Relaxed surfaces of CaBi2O4 (P-1)

Miller indices refer to the conventional cell with roughly a = 7.2 Å, b = 7.4 Å, c = 9.9 Å, alpha = 102.9°, beta = 92.6°, gamma = 108.9°. A slab's termination, or an adsorbate's site, needn't be the most stable one. Unless it was free, the lattice is the bulk crystal's, which may come from another functional.

A (001) slab (16 Bi, 8 Ca and 32 O atoms), relaxed in r2SCAN:
56
Lattice="7.2424 0 0 -2.3883 6.9572 0 0 0 31.3811" pbc="T T F"
O 0.672 2.107 7.647
Bi 6.158 0.511 7.706
Bi 1.453 4.341 7.695
Bi 2.374 0.938 8.027
O 3.108 3.119 8.154
Bi 5.259 3.903 8.445
O -1.775 6.422 8.355
O 2.599 5.916 8.68
O 5.58 1.825 9.255
O 0.241 4.357 9.396
O 2.298 1.012 10.059
O 4.767 4.275 10.367
Ca 0.38 2.308 10.645
Ca -0.888 5.933 10.85
Ca 2.915 5.48 10.935
Ca 4.04 2.135 11.123
O 6.89 0.178 11.415
O 2.13 3.428 11.71
O 4.182 0.115 12.399
O 6.056 2.618 12.532
O -0.567 5.492 13.099
Bi 6.401 0.544 13.345
O 3.796 4.979 13.405
O 1.316 1.339 13.6
Bi 2.029 3.521 13.742
Bi 2.957 0.113 14.096
Bi 5.495 3.947 14.077
O 3.719 2.365 14.24
O -2.155 6.546 17.141
Bi 0.995 1.841 17.285
Bi 3.311 4.964 17.304
Bi -0.466 5.39 17.639
O 2.636 0.614 17.781
Bi 4.793 1.409 18.036
O 5.01 3.931 17.976
O 2.131 3.418 18.282
O 2.75 6.293 18.85
O -0.23 1.838 18.982
O -0.566 5.483 19.671
O 4.305 1.776 19.966
Ca 4.766 6.775 20.258
Ca 5.891 3.431 20.446
Ca 2.452 2.978 20.531
Ca 1.184 6.603 20.736
O 4.039 4.635 21.014
O 1.654 0.942 21.322
O 1.323 4.554 21.985
O 5.614 0.128 22.126
O 6.207 2.995 22.701
Bi 3.547 5.007 22.936
O 3.339 2.488 23.026
O -1.544 5.792 23.227
Bi 1.578 1.016 23.354
Bi 5.036 1.443 23.675
Bi 0.11 4.57 23.686
O 0.891 6.804 23.734
